Relaxed structures: Zn0.0625Cd0.9375Se/Hg0.125Zn0.0625Cd0.0625Mg0.75Se on Zn0.125Cd0.875Se(001)

Each layer is strained to the substrate's lattice, and an alloy is one quasirandom cell.

Bulk Hg0.125Zn0.0625Cd0.0625Mg0.75Se, strained in its (001) plane (1 Cd, 2 Hg, 12 Mg, 16 Se and 1 Zn atoms), relaxed in r2SCAN+rVV10:
32
Lattice="8.5659 0 0 0 8.5659 0 0 0 11.5974" pbc="T T T"
Mg 0.004 4.285 0.698
Mg 4.281 4.284 0.694
Hg 0.002 8.537 0.67
Cd 4.269 8.554 0.674
Se 2.142 4.198 2.125
Se 6.425 4.277 2.143
Se 6.402 0.005 2.249
Se 2.149 0.06 2.241
Mg 6.446 6.395 3.602
Mg 2.115 2.169 3.703
Mg 6.4 2.167 3.658
Hg 2.162 6.376 3.675
Se 4.265 2.149 5.12
Se 8.542 2.147 5.122
Se 4.387 6.418 5.146
Se 8.495 6.417 5.145
Mg 4.281 0 6.554
Mg 4.282 4.286 6.562
Mg 8.565 4.285 6.562
Mg 0.003 8.563 6.558
Se 6.424 0.023 7.986
Se 2.142 4.347 7.999
Se 6.423 4.295 7.977
Se 2.144 8.504 8.019
Mg 2.163 2.153 9.393
Mg 6.446 2.167 9.402
Zn 2.142 6.421 9.382
Mg 6.403 6.444 9.39
Se 0.06 6.353 10.743
Se 0.019 2.209 10.795
Se 4.3 2.194 10.805
Se 4.206 6.372 10.769

A superlattice of the two layers (24 Cd, 4 Hg, 17 Mg, 48 Se and 3 Zn atoms), relaxed in r2SCAN:
96
Lattice="8.5659 0 0 0 8.5659 0 0 0 35.7844" pbc="T T T"
Cd 4.288 0.023 0.76
Zn 8.546 0.021 0.768
Cd 4.294 4.261 0.776
Cd 8.553 4.267 0.762
Se 2.024 0.005 2.166
Se 6.53 0.012 2.202
Se 2.139 4.279 2.288
Se 6.425 4.272 2.323
Cd 2.122 2.106 3.788
Cd 6.442 2.107 3.821
Cd 2.12 6.459 3.778
Cd 6.439 6.459 3.796
Se 4.273 2.132 5.338
Se 4.275 6.432 5.326
Se 0.009 2.139 5.371
Se 0.003 6.425 5.358
Cd 0.002 4.285 6.908
Cd 4.279 4.285 6.899
Cd 0.002 8.561 6.903
Cd 4.279 8.561 6.892
Se 2.142 8.564 8.44
Se 6.423 8.564 8.434
Se 2.134 4.282 8.472
Se 6.43 4.282 8.466
Cd 2.112 2.121 10.007
Cd 6.455 2.121 10.004
Cd 2.112 6.441 10.006
Cd 6.455 6.442 10.004
Se 4.284 2.131 11.505
Se 4.284 6.432 11.503
Se 0 2.019 11.61
Se 0.001 6.543 11.606
Cd 0.003 4.283 13.007
Cd 4.282 4.283 13.022
Zn 0.004 8.561 13.041
Cd 4.282 8.563 13.059
Se 6.428 4.287 14.542
Se 2.025 8.562 14.476
Se 6.543 8.558 14.466
Se 2.139 4.285 14.551
Cd 6.446 2.118 16.044
Cd 2.121 2.119 16.063
Cd 2.124 6.445 16.071
Cd 6.443 6.445 16.062
Se 4.293 2.178 17.579
Se 8.557 2.21 17.623
Se 4.287 6.387 17.606
Se 8.562 6.353 17.645
Cd 4.298 0.008 19.094
Hg 8.549 0 19.12
Mg 4.302 4.272 19.077
Mg 8.549 4.273 19.141
Se 2.159 4.193 20.505
Se 2.163 0.062 20.644
Se 6.409 4.266 20.573
Se 6.396 0.016 20.704
Mg 6.428 6.392 22.023
Mg 2.141 2.172 22.09
Mg 6.419 2.174 22.09
Hg 2.159 6.371 22.068
Se 0.007 2.149 23.523
Se 4.272 2.148 23.528
Se 8.493 6.414 23.542
Se 4.374 6.413 23.555
Mg 0.006 4.285 24.958
Mg 4.278 4.282 24.961
Mg 0.009 8.56 24.951
Mg 4.276 8.562 24.953
Se 6.424 0.008 26.37
Se 2.143 4.339 26.385
Se 6.424 4.281 26.354
Se 2.144 8.505 26.409
Mg 2.151 2.149 27.774
Mg 6.42 2.153 27.773
Zn 2.148 6.414 27.761
Mg 6.411 6.422 27.764
Se 0.061 6.347 29.106
Se 4.217 6.359 29.143
Se -0.001 2.228 29.153
Se 4.288 2.217 29.185
Hg 8.562 8.547 30.604
Cd 4.272 8.558 30.619
Mg 0.007 4.296 30.665
Mg 4.278 4.295 30.696
Se 2.122 4.202 32.107
Se 6.447 4.3 32.125
Se 6.406 0.002 32.186
Se 2.143 0.065 32.169
Mg 2.102 2.146 33.647
Mg 6.449 2.155 33.582
Hg 2.114 6.403 33.631
Mg 6.464 6.426 33.577
Se 4.292 2.152 34.97
Se 4.371 6.415 35.046
Se 8.542 2.033 35.091
Se 8.49 6.539 35.158
